Relaxed crystal structures

EuBr3 (Cmcm), relaxed in r2SCAN+rVV10:
{"group": "Cmcm", "cell": {"a": 4.065, "b": 12.781, "c": 9.082}, "sites": [["Eu", "4c", 0, 0.245, 0.25], ["Br", "4c", 0, 0.5831, 0.25], ["Br", "8f", 0, 0.1425, 0.5654]]}

NbWS4 (Pm), relaxed in r2SCAN+rVV10:
{"group": "Pm", "cell": {"a": 5.662, "b": 3.26, "c": 6.361, "beta": 107.26}, "sites": [["Nb", "1a", 0, 0, 0], ["W", "1b", 0.4893, 0.5, -0.0003], ["S", "1a", 0.5717, 0, 0.7486], ["S", "1a", 0.7389, 0, 0.2506], ["S", "1b", 0.08, 0.5, 0.7417], ["S", "1b", 0.252, 0.5, 0.2571]]}

CrSe2 (P-3m1), relaxed in r2SCAN+U+rVV10:
{"group": "P-3m1", "cell": {"a": 3.544, "c": 5.663}, "sites": [["Cr", "1a", 0, 0, 0], ["Se", "2d", "1/3", "2/3", 0.2535]]}

SmBr3 (Cmcm), relaxed in r2SCAN+rVV10:
{"group": "Cmcm", "cell": {"a": 4.03, "b": 12.713, "c": 9.103}, "sites": [["Sm", "4c", 0, 0.2428, 0.25], ["Br", "4c", 0, 0.582, 0.25], ["Br", "8f", 0, 0.1458, 0.5657]]}

VSe5 (P-1), relaxed in r2SCAN+rVV10:
{"group": "P-1", "cell": {"a": 7.561, "b": 6.729, "c": 7.145, "alpha": 103.32, "beta": 108.43, "gamma": 56.48}, "sites": [["V", "2i", 0.8295, 0.2558, 0.0232], ["Se", "2i", 0.2408, 0.0809, 0.1133], ["Se", "2i", 0.0959, -0.016, 0.3024], ["Se", "2i", 0.8335, 0.6282, 0.2121], ["Se", "2i", 0.5175, 0.4111, 0.2119], ["Se", "2i", 0.6661, 0.6298, 0.4392]]}

NbSe5 (P-1), relaxed in r2SCAN+rVV10:
{"group": "P-1", "cell": {"a": 8.206, "b": 6.663, "c": 7.428, "alpha": 102.94, "beta": 113.22, "gamma": 55.31}, "sites": [["Nb", "2i", 0.8373, 0.2393, 0.0482], ["Se", "2i", 0.2422, 0.0354, 0.2396], ["Se", "2i", 0.0719, -0.15, 0.2711], ["Se", "2i", 0.7728, 0.6862, 0.1247], ["Se", "2i", 0.5295, 0.3757, 0.1821], ["Se", "2i", 0.7738, 0.511, 0.374]]}

NbWS4 (Pmmn), relaxed in r2SCAN+rVV10:
{"group": "Pmmn", "origin": 2, "cell": {"a": 3.26, "b": 12.27, "c": 5.655}, "sites": [["Nb", "2a", 0.25, 0.25, 0.0759], ["W", "2b", 0.25, 0.75, 0.4135], ["S", "4e", 0.25, 0.3745, 0.4209], ["S", "4e", 0.25, 0.6224, 0.0903]]}
